Relaxed structures from a DFT study of Al(CH3CH(CH2)CH3)2F adsorbed on Al-terminated Al3Ti(110)

They can include metastable forms and reference structures, such as a clean host or a free molecule. Learned potentials proposed many of the starting structures, and made any amorphous part.

A slab (Al89C8FH18Ti24), relaxed in rev-vdW-DF2 with the first 64 atoms held:
140
Lattice="13.8447 0 0 -3.1364 13.4847 0 0 0 27.5" pbc="T T F"
Al 2.4 0.843 6
Al 9.322 0.843 6
Al 0.277 2.528 6
Al 7.2 2.528 6
Al 5.077 4.214 6
Al 11.999 4.214 6
Al 2.954 5.9 6
Al 9.877 5.9 6
Al 0.832 7.585 6
Al 7.754 7.585 6
Al -1.291 9.271 6
Al 5.631 9.271 6
Al 3.509 10.956 6
Al 10.431 10.956 6
Al 1.386 12.642 6
Al 8.309 12.642 6
Al 0 0 7.355
Ti 6.922 0 7.355
Al 4.8 1.686 7.355
Ti 11.722 1.686 7.355
Ti 2.677 3.371 7.355
Al 9.599 3.371 7.355
Al 0.554 5.057 7.355
Ti 7.477 5.057 7.355
Ti -1.568 6.742 7.355
Al 5.354 6.742 7.355
Ti 3.232 8.428 7.355
Al 10.154 8.428 7.355
Al 1.109 10.114 7.355
Ti 8.031 10.114 7.355
Ti -1.014 11.799 7.355
Al 5.909 11.799 7.355
Al 2.4 0.843 8.71
Al 9.322 0.843 8.71
Al 0.277 2.528 8.71
Al 7.2 2.528 8.71
Al 5.077 4.214 8.71
Al 11.999 4.214 8.71
Al 2.954 5.9 8.71
Al 9.877 5.9 8.71
Al 0.832 7.585 8.71
Al 7.754 7.585 8.71
Al -1.291 9.271 8.71
Al 5.631 9.271 8.71
Al 3.509 10.956 8.71
Al 10.431 10.956 8.71
Al 1.386 12.642 8.71
Al 8.309 12.642 8.71
Ti 0 0 10.066
Al 6.922 0 10.066
Ti 4.8 1.686 10.066
Al 11.722 1.686 10.066
Al 2.677 3.371 10.066
Ti 9.599 3.371 10.066
Ti 0.554 5.057 10.066
Al 7.477 5.057 10.066
Al -1.568 6.742 10.066
Ti 5.354 6.742 10.066
Al 3.232 8.428 10.066
Ti 10.154 8.428 10.066
Ti 1.109 10.114 10.066
Al 8.031 10.114 10.066
Al -1.014 11.799 10.066
Ti 5.909 11.799 10.066
Al 2.402 0.832 11.441
Al 9.318 0.845 11.414
Al 0.275 2.53 11.382
Al 7.193 2.529 11.415
Al 5.072 4.212 11.419
Al 11.996 4.218 11.415
Al 2.956 5.896 11.418
Al 9.875 5.904 11.415
Al 0.833 7.58 11.416
Al 7.756 7.589 11.419
Al -1.289 9.267 11.387
Al 5.636 9.27 11.418
Al 3.514 10.954 11.405
Al 10.44 10.963 11.441
Al 1.389 12.639 11.383
Al 8.306 12.643 11.392
Ti 11.708 1.692 12.77
Ti 2.653 3.353 12.79
Ti 7.471 5.058 12.781
Ti -1.568 6.748 12.783
Ti 3.245 8.417 12.776
Ti 8.046 10.139 12.8
Ti -0.984 11.78 12.768
Ti 3.782 13.481 12.78
Al 1.138 10.086 12.92
Al 10.704 13.482 12.914
Al 4.761 1.652 13.016
Al 9.588 3.378 12.963
Al 0.554 5.068 12.966
Al 5.356 6.736 12.972
Al 10.174 8.462 13.022
Al 5.901 11.798 12.955
Al 0.242 2.546 14.001
Al -1.245 9.282 14.003
Al 3.526 10.936 14.047
Al 1.413 12.598 13.989
Al 8.269 12.665 14.025
Al 9.302 0.855 14.063
Al 7.186 2.533 14.061
Al 5.062 4.201 14.066
Al 11.983 4.226 14.062
Al 2.955 5.885 14.066
Al 9.868 5.907 14.061
Al 0.846 7.582 14.066
Al 7.758 7.592 14.067
Al 5.647 9.268 14.066
Al 2.341 0.795 14.213
Al 10.431 11.014 14.186
Al -1.11 12.027 15.638
F 10.914 11.622 15.901
H 1.515 10.301 16.091
H 2.837 1.412 16.206
H 0.057 1.189 16.367
C 2.144 0.574 16.461
H 1.45 3.256 16.732
H -0.883 9.854 16.883
H 1.778 12.65 16.928
C -0.354 10.819 17.034
C 0.877 1.176 17.117
C 1.155 10.548 17.113
H 2.76 0.077 17.236
C 1.123 2.619 17.571
H 0.959 8.438 17.639
H 3.009 11.589 17.637
C 1.925 11.781 17.594
H 0.21 3.064 17.998
H 2.557 9.129 18.019
C 1.476 9.341 18
H -0.713 11.182 18.02
H -2.972 12.776 17.995
C 0.393 0.323 18.294
H 1.911 2.649 18.341
H 1.592 12.075 18.604
H 13.325 0.754 18.733
H 1.146 9.523 19.037
H 1.163 0.29 19.083

A slab (Al89C8FH18Ti24), relaxed in rev-vdW-DF2 with the first 64 atoms held:
140
Lattice="13.8447 0 0 -3.1364 13.4847 0 0 0 27.5" pbc="T T F"
Al 2.4 0.843 6
Al 9.322 0.843 6
Al 0.277 2.528 6
Al 7.2 2.528 6
Al 5.077 4.214 6
Al 11.999 4.214 6
Al 2.954 5.9 6
Al 9.877 5.9 6
Al 0.832 7.585 6
Al 7.754 7.585 6
Al -1.291 9.271 6
Al 5.631 9.271 6
Al 3.509 10.956 6
Al 10.431 10.956 6
Al 1.386 12.642 6
Al 8.309 12.642 6
Al 0 0 7.355
Ti 6.922 0 7.355
Al 4.8 1.686 7.355
Ti 11.722 1.686 7.355
Ti 2.677 3.371 7.355
Al 9.599 3.371 7.355
Al 0.554 5.057 7.355
Ti 7.477 5.057 7.355
Ti -1.568 6.742 7.355
Al 5.354 6.742 7.355
Ti 3.232 8.428 7.355
Al 10.154 8.428 7.355
Al 1.109 10.114 7.355
Ti 8.031 10.114 7.355
Ti -1.014 11.799 7.355
Al 5.909 11.799 7.355
Al 2.4 0.843 8.71
Al 9.322 0.843 8.71
Al 0.277 2.528 8.71
Al 7.2 2.528 8.71
Al 5.077 4.214 8.71
Al 11.999 4.214 8.71
Al 2.954 5.9 8.71
Al 9.877 5.9 8.71
Al 0.832 7.585 8.71
Al 7.754 7.585 8.71
Al -1.291 9.271 8.71
Al 5.631 9.271 8.71
Al 3.509 10.956 8.71
Al 10.431 10.956 8.71
Al 1.386 12.642 8.71
Al 8.309 12.642 8.71
Ti 0 0 10.066
Al 6.922 0 10.066
Ti 4.8 1.686 10.066
Al 11.722 1.686 10.066
Al 2.677 3.371 10.066
Ti 9.599 3.371 10.066
Ti 0.554 5.057 10.066
Al 7.477 5.057 10.066
Al -1.568 6.742 10.066
Ti 5.354 6.742 10.066
Al 3.232 8.428 10.066
Ti 10.154 8.428 10.066
Ti 1.109 10.114 10.066
Al 8.031 10.114 10.066
Al -1.014 11.799 10.066
Ti 5.909 11.799 10.066
Al 2.402 0.84 11.416
Al 9.318 0.845 11.413
Al 0.279 2.526 11.414
Al 7.201 2.531 11.418
Al 5.081 4.212 11.417
Al 12 4.21 11.377
Al 2.96 5.898 11.415
Al 9.886 5.9 11.445
Al 0.835 7.583 11.382
Al 7.756 7.585 11.4
Al 5.63 9.273 11.414
Al 3.502 10.956 11.412
Al 10.426 10.954 11.365
Al 1.383 12.641 11.413
Al 8.306 12.644 11.414
Al -1.29 9.261 11.49
Ti 6.916 0 12.779
Ti 11.719 1.685 12.775
Ti 2.69 3.362 12.78
Ti 7.489 5.079 12.802
Ti -1.534 6.708 12.757
Ti 3.23 8.427 12.78
Ti 8.022 10.119 12.772
Ti -1.037 11.795 12.774
Al 0.593 5.031 12.915
Al 10.172 8.434 12.927
Al 0.003 0.021 12.956
Al 4.802 1.681 12.971
Al 9.612 3.401 13.005
Al 5.347 6.742 12.963
Al 1.06 10.077 13.008
Al 5.896 11.803 12.963
Al 12.038 4.157 13.971
Al 0.869 7.549 13.996
Al 7.723 7.61 14.036
Al 10.394 10.993 13.979
Al 2.405 0.826 14.065
Al 9.31 0.848 14.059
Al 0.303 2.517 14.066
Al 7.203 2.534 14.067
Al 5.094 4.213 14.064
Al 2.968 5.881 14.066
Al 5.612 9.281 14.064
Al 3.493 10.96 14.054
Al 1.369 12.625 14.058
Al 8.288 12.656 14.061
Al 9.853 5.946 14.19
Al -1.327 9.244 14.345
Al -1.52 6.561 15.445
F 10.507 6.393 15.915
H 1.044 9.938 16.243
C -1.675 9.372 16.368
H -0.979 11.421 16.354
H 0.316 5.272 16.525
H 11.078 9.539 16.455
C -0.453 5.924 16.989
H -1.479 8.472 16.987
C -0.912 10.54 17.025
C 0.568 10.2 17.204
H 0.114 6.748 17.464
H 11.94 4.424 17.578
H 1.126 11.046 17.636
H 0.689 9.336 17.88
C 12.635 5.132 18.074
H -2.597 11.222 18.238
H 0.332 3.599 18.298
H 11.063 6.631 18.375
C -1.544 10.928 18.366
H -1.01 11.773 18.83
C -0.24 4.303 18.922
C 11.802 6.062 18.958
H -1.515 10.08 19.069
H 0.482 4.962 19.433
H -1.388 6.785 19.474
H -0.772 3.722 19.692
H 11.257 5.496 19.729

A slab (Al89C8FH18Ti24), relaxed in rev-vdW-DF2 with the first 64 atoms held:
140
Lattice="13.8447 0 0 -3.1364 13.4847 0 0 0 27.5" pbc="T T F"
Al 2.4 0.843 6
Al 9.322 0.843 6
Al 0.277 2.528 6
Al 7.2 2.528 6
Al 5.077 4.214 6
Al 11.999 4.214 6
Al 2.954 5.9 6
Al 9.877 5.9 6
Al 0.832 7.585 6
Al 7.754 7.585 6
Al -1.291 9.271 6
Al 5.631 9.271 6
Al 3.509 10.956 6
Al 10.431 10.956 6
Al 1.386 12.642 6
Al 8.309 12.642 6
Al 0 0 7.355
Ti 6.922 0 7.355
Al 4.8 1.686 7.355
Ti 11.722 1.686 7.355
Ti 2.677 3.371 7.355
Al 9.599 3.371 7.355
Al 0.554 5.057 7.355
Ti 7.477 5.057 7.355
Ti -1.568 6.742 7.355
Al 5.354 6.742 7.355
Ti 3.232 8.428 7.355
Al 10.154 8.428 7.355
Al 1.109 10.114 7.355
Ti 8.031 10.114 7.355
Ti -1.014 11.799 7.355
Al 5.909 11.799 7.355
Al 2.4 0.843 8.71
Al 9.322 0.843 8.71
Al 0.277 2.528 8.71
Al 7.2 2.528 8.71
Al 5.077 4.214 8.71
Al 11.999 4.214 8.71
Al 2.954 5.9 8.71
Al 9.877 5.9 8.71
Al 0.832 7.585 8.71
Al 7.754 7.585 8.71
Al -1.291 9.271 8.71
Al 5.631 9.271 8.71
Al 3.509 10.956 8.71
Al 10.431 10.956 8.71
Al 1.386 12.642 8.71
Al 8.309 12.642 8.71
Ti 0 0 10.066
Al 6.922 0 10.066
Ti 4.8 1.686 10.066
Al 11.722 1.686 10.066
Al 2.677 3.371 10.066
Ti 9.599 3.371 10.066
Ti 0.554 5.057 10.066
Al 7.477 5.057 10.066
Al -1.568 6.742 10.066
Ti 5.354 6.742 10.066
Al 3.232 8.428 10.066
Ti 10.154 8.428 10.066
Ti 1.109 10.114 10.066
Al 8.031 10.114 10.066
Al -1.014 11.799 10.066
Ti 5.909 11.799 10.066
Al 2.405 0.84 11.412
Al 9.326 0.852 11.414
Al 0.282 2.523 11.39
Al 7.198 2.533 11.411
Al 5.073 4.214 11.413
Al 12.006 4.218 11.414
Al 2.948 5.901 11.412
Al 0.826 7.585 11.397
Al 7.745 7.592 11.361
Al -1.289 9.271 11.396
Al 5.625 9.275 11.415
Al 3.509 10.962 11.415
Al 10.432 10.951 11.417
Al 1.39 12.644 11.414
Al 8.307 12.641 11.415
Al 9.874 5.899 11.482
Ti 7.457 5.074 12.748
Ti 6.931 0.013 12.782
Ti 11.743 1.685 12.78
Ti 2.684 3.364 12.778
Ti 12.275 6.736 12.806
Ti 3.218 8.427 12.781
Ti 8.02 10.121 12.773
Ti -1.01 11.795 12.78
Al 0.55 5.019 12.928
Al 4.812 1.692 12.969
Al 9.639 3.436 12.98
Al 5.328 6.74 12.955
Al 10.117 8.406 12.974
Al 1.106 10.116 12.977
Al 5.905 11.809 12.968
Al -3.132 13.461 12.956
Al 0.325 2.468 14.019
Al 0.844 7.578 14.015
Al 7.693 7.618 13.974
Al -1.313 9.298 14.013
Al 2.423 0.822 14.057
Al 9.334 0.862 14.059
Al 7.222 2.562 14.057
Al 12.052 4.11 14.134
Al 5.089 4.22 14.063
Al 2.954 5.888 14.06
Al 5.606 9.287 14.059
Al 3.505 10.966 14.064
Al 10.416 10.956 14.064
Al 1.402 12.645 14.063
Al 8.307 12.654 14.065
Al 9.809 5.92 14.317
Al 12.328 6.497 15.483
F 12.403 4.663 15.896
H 9.152 4.595 16.331
C 9.502 5.647 16.34
H 7.586 6.654 16.27
H 9.407 8.418 16.377
H 0.773 8.16 16.555
H 1.002 5.671 16.828
H 10.39 5.641 16.996
C 8.437 6.547 16.984
C -1.156 7.411 17.205
H -1.703 8.373 17.198
C 8.982 7.946 17.28
C 0.339 7.669 17.46
C 1.104 6.362 17.682
H 8.195 8.611 17.666
H 2.178 6.547 17.835
H 7.404 4.931 18.03
H -1.574 6.826 18.046
H 9.783 7.891 18.036
C 7.853 5.911 18.251
H 0.059 9.6 18.44
H 0.717 5.839 18.572
C 0.564 8.64 18.623
H 7.078 6.552 18.7
H 1.636 8.839 18.778
H 8.645 5.758 19.003
H 0.158 8.218 19.557

A slab (Al89C8FH18Ti24), relaxed in rev-vdW-DF2 with the first 64 atoms held:
140
Lattice="13.8447 0 0 -3.1364 13.4847 0 0 0 27.5" pbc="T T F"
Al 2.4 0.843 6
Al 9.322 0.843 6
Al 0.277 2.528 6
Al 7.2 2.528 6
Al 5.077 4.214 6
Al 11.999 4.214 6
Al 2.954 5.9 6
Al 9.877 5.9 6
Al 0.832 7.585 6
Al 7.754 7.585 6
Al -1.291 9.271 6
Al 5.631 9.271 6
Al 3.509 10.956 6
Al 10.431 10.956 6
Al 1.386 12.642 6
Al 8.309 12.642 6
Al 0 0 7.355
Ti 6.922 0 7.355
Al 4.8 1.686 7.355
Ti 11.722 1.686 7.355
Ti 2.677 3.371 7.355
Al 9.599 3.371 7.355
Al 0.554 5.057 7.355
Ti 7.477 5.057 7.355
Ti -1.568 6.742 7.355
Al 5.354 6.742 7.355
Ti 3.232 8.428 7.355
Al 10.154 8.428 7.355
Al 1.109 10.114 7.355
Ti 8.031 10.114 7.355
Ti -1.014 11.799 7.355
Al 5.909 11.799 7.355
Al 2.4 0.843 8.71
Al 9.322 0.843 8.71
Al 0.277 2.528 8.71
Al 7.2 2.528 8.71
Al 5.077 4.214 8.71
Al 11.999 4.214 8.71
Al 2.954 5.9 8.71
Al 9.877 5.9 8.71
Al 0.832 7.585 8.71
Al 7.754 7.585 8.71
Al -1.291 9.271 8.71
Al 5.631 9.271 8.71
Al 3.509 10.956 8.71
Al 10.431 10.956 8.71
Al 1.386 12.642 8.71
Al 8.309 12.642 8.71
Ti 0 0 10.066
Al 6.922 0 10.066
Ti 4.8 1.686 10.066
Al 11.722 1.686 10.066
Al 2.677 3.371 10.066
Ti 9.599 3.371 10.066
Ti 0.554 5.057 10.066
Al 7.477 5.057 10.066
Al -1.568 6.742 10.066
Ti 5.354 6.742 10.066
Al 3.232 8.428 10.066
Ti 10.154 8.428 10.066
Ti 1.109 10.114 10.066
Al 8.031 10.114 10.066
Al -1.014 11.799 10.066
Ti 5.909 11.799 10.066
Al 2.403 0.846 11.418
Al 9.323 0.84 11.407
Al 0.279 2.528 11.417
Al 7.202 2.527 11.384
Al 5.082 4.22 11.437
Al 12.001 4.215 11.409
Al 2.95 5.9 11.392
Al 9.875 5.898 11.407
Al 0.828 7.587 11.413
Al 7.753 7.577 11.407
Al -1.295 9.272 11.416
Al 5.632 9.269 11.399
Al 3.508 10.958 11.414
Al 10.43 10.955 11.417
Al 1.386 12.645 11.415
Al 8.31 12.639 11.417
Ti 6.928 0.004 12.781
Ti 11.732 1.677 12.774
Ti 2.684 3.39 12.789
Ti 7.486 5.043 12.799
Ti 12.271 6.741 12.782
Ti 3.221 8.432 12.772
Ti 8.021 10.097 12.791
Ti -1.014 11.803 12.781
Al 9.625 3.358 12.929
Al 5.331 6.725 12.944
Al 4.821 1.719 13.01
Al 0.542 5.055 12.954
Al 10.139 8.41 12.998
Al 1.103 10.119 12.964
Al 5.91 11.799 12.968
Al -3.132 13.482 12.969
Al 9.339 0.834 14.047
Al 7.251 2.539 14.007
Al 2.91 5.917 14.025
Al 9.886 5.868 14.036
Al 5.615 9.273 14.031
Al 2.405 0.853 14.066
Al 0.288 2.528 14.066
Al 12.01 4.203 14.055
Al 7.719 7.537 14.068
Al 0.813 7.596 14.061
Al -1.299 9.277 14.063
Al 3.502 10.964 14.062
Al 10.428 10.95 14.065
Al 1.385 12.649 14.062
Al 8.314 12.632 14.064
Al 5.049 4.238 14.184
H 9.893 3.193 15.948
Al 7.26 5.129 15.912
F 5.441 4.608 15.958
H 7.513 7.81 16.35
H 7.49 2.663 16.632
H 4.552 6.869 16.74
H 5.134 8.55 16.743
C 8.023 3.588 16.948
C 7.373 6.876 16.942
C 9.528 3.296 16.993
H 10.188 5.389 17.089
H 9.293 1.136 17.239
H 8.355 6.753 17.444
C 4.986 7.658 17.376
C 10.312 4.441 17.639
H 10.909 1.741 17.688
C 9.832 1.976 17.708
H 11.391 4.22 17.67
H 7.661 3.756 17.985
C 6.301 7.203 18.009
H 4.242 7.921 18.144
H 5.607 5.178 18.46
H 6.681 8.052 18.611
H 9.972 4.61 18.675
H 9.512 2.024 18.762
C 6.065 6.038 18.974
H 7.006 5.7 19.434
H 5.383 6.34 19.784

A slab (Al89C8FH18Ti24), relaxed in rev-vdW-DF2 with the first 64 atoms held:
140
Lattice="13.8447 0 0 -3.1364 13.4847 0 0 0 27.5" pbc="T T F"
Al 2.4 0.843 6
Al 9.322 0.843 6
Al 0.277 2.528 6
Al 7.2 2.528 6
Al 5.077 4.214 6
Al 11.999 4.214 6
Al 2.954 5.9 6
Al 9.877 5.9 6
Al 0.832 7.585 6
Al 7.754 7.585 6
Al -1.291 9.271 6
Al 5.631 9.271 6
Al 3.509 10.956 6
Al 10.431 10.956 6
Al 1.386 12.642 6
Al 8.309 12.642 6
Al 0 0 7.355
Ti 6.922 0 7.355
Al 4.8 1.686 7.355
Ti 11.722 1.686 7.355
Ti 2.677 3.371 7.355
Al 9.599 3.371 7.355
Al 0.554 5.057 7.355
Ti 7.477 5.057 7.355
Ti -1.568 6.742 7.355
Al 5.354 6.742 7.355
Ti 3.232 8.428 7.355
Al 10.154 8.428 7.355
Al 1.109 10.114 7.355
Ti 8.031 10.114 7.355
Ti -1.014 11.799 7.355
Al 5.909 11.799 7.355
Al 2.4 0.843 8.71
Al 9.322 0.843 8.71
Al 0.277 2.528 8.71
Al 7.2 2.528 8.71
Al 5.077 4.214 8.71
Al 11.999 4.214 8.71
Al 2.954 5.9 8.71
Al 9.877 5.9 8.71
Al 0.832 7.585 8.71
Al 7.754 7.585 8.71
Al -1.291 9.271 8.71
Al 5.631 9.271 8.71
Al 3.509 10.956 8.71
Al 10.431 10.956 8.71
Al 1.386 12.642 8.71
Al 8.309 12.642 8.71
Ti 0 0 10.066
Al 6.922 0 10.066
Ti 4.8 1.686 10.066
Al 11.722 1.686 10.066
Al 2.677 3.371 10.066
Ti 9.599 3.371 10.066
Ti 0.554 5.057 10.066
Al 7.477 5.057 10.066
Al -1.568 6.742 10.066
Ti 5.354 6.742 10.066
Al 3.232 8.428 10.066
Ti 10.154 8.428 10.066
Ti 1.109 10.114 10.066
Al 8.031 10.114 10.066
Al -1.014 11.799 10.066
Ti 5.909 11.799 10.066
Al 2.4 0.847 11.413
Al 9.325 0.837 11.415
Al 0.28 2.527 11.416
Al 7.203 2.526 11.383
Al 12.002 4.213 11.414
Al 2.956 5.905 11.364
Al 9.881 5.9 11.377
Al 0.829 7.587 11.414
Al 7.756 7.576 11.446
Al -1.295 9.274 11.413
Al 5.632 9.269 11.4
Al 3.506 10.958 11.414
Al 10.429 10.954 11.418
Al 1.385 12.649 11.412
Al 8.311 12.638 11.417
Al 5.086 4.216 11.49
Ti 6.923 0.002 12.78
Ti 11.734 1.675 12.78
Ti 2.675 3.396 12.773
Ti 7.518 5.032 12.757
Ti -1.569 6.745 12.775
Ti 3.224 8.436 12.771
Ti 8.012 10.097 12.803
Ti -1.015 11.806 12.779
Al 9.632 3.339 12.915
Al 5.353 6.724 12.927
Al 0.005 -0.001 12.971
Al 4.823 1.742 13.01
Al 0.534 5.049 12.956
Al 10.127 8.409 13.005
Al 1.101 10.125 12.963
Al 5.907 11.806 12.963
Al 7.241 2.5 13.998
Al 2.909 5.929 13.976
Al 9.942 5.874 13.971
Al 5.6 9.294 14.037
Al 9.342 0.833 14.066
Al 2.411 0.864 14.059
Al 0.295 2.528 14.065
Al 12.016 4.191 14.066
Al 0.812 7.603 14.061
Al -1.299 9.282 14.059
Al 3.494 10.972 14.064
Al 10.426 10.952 14.067
Al 8.312 12.626 14.064
Al 1.378 12.656 14.055
Al 7.703 7.597 14.193
Al 5.093 4.257 14.344
Al 7.667 5.049 15.445
F 7.428 6.856 15.92
H 4.823 1.828 16.274
H 2.997 3.55 16.367
C 4.887 4.603 16.36
H 4.525 5.649 16.428
H 9.333 3.555 16.541
C 3.877 3.653 17.034
C 8.494 4.123 16.992
H 5.806 4.584 16.98
C 4.481 2.261 17.229
H 7.813 3.353 17.406
H 3.752 1.565 17.674
H 9.59 5.852 17.704
H 5.354 2.309 17.903
C 9.029 5.001 18.14
H 2.908 5.205 18.227
H 10.846 3.822 18.432
C 3.388 4.225 18.369
H 7.202 6.192 18.379
H 2.659 3.554 18.849
C 10.003 4.213 19.022
C 7.885 5.575 18.981
H 4.233 4.363 19.064
H 7.297 4.757 19.431
H 9.492 3.354 19.486
H 10.415 4.84 19.829
H 8.27 6.2 19.801
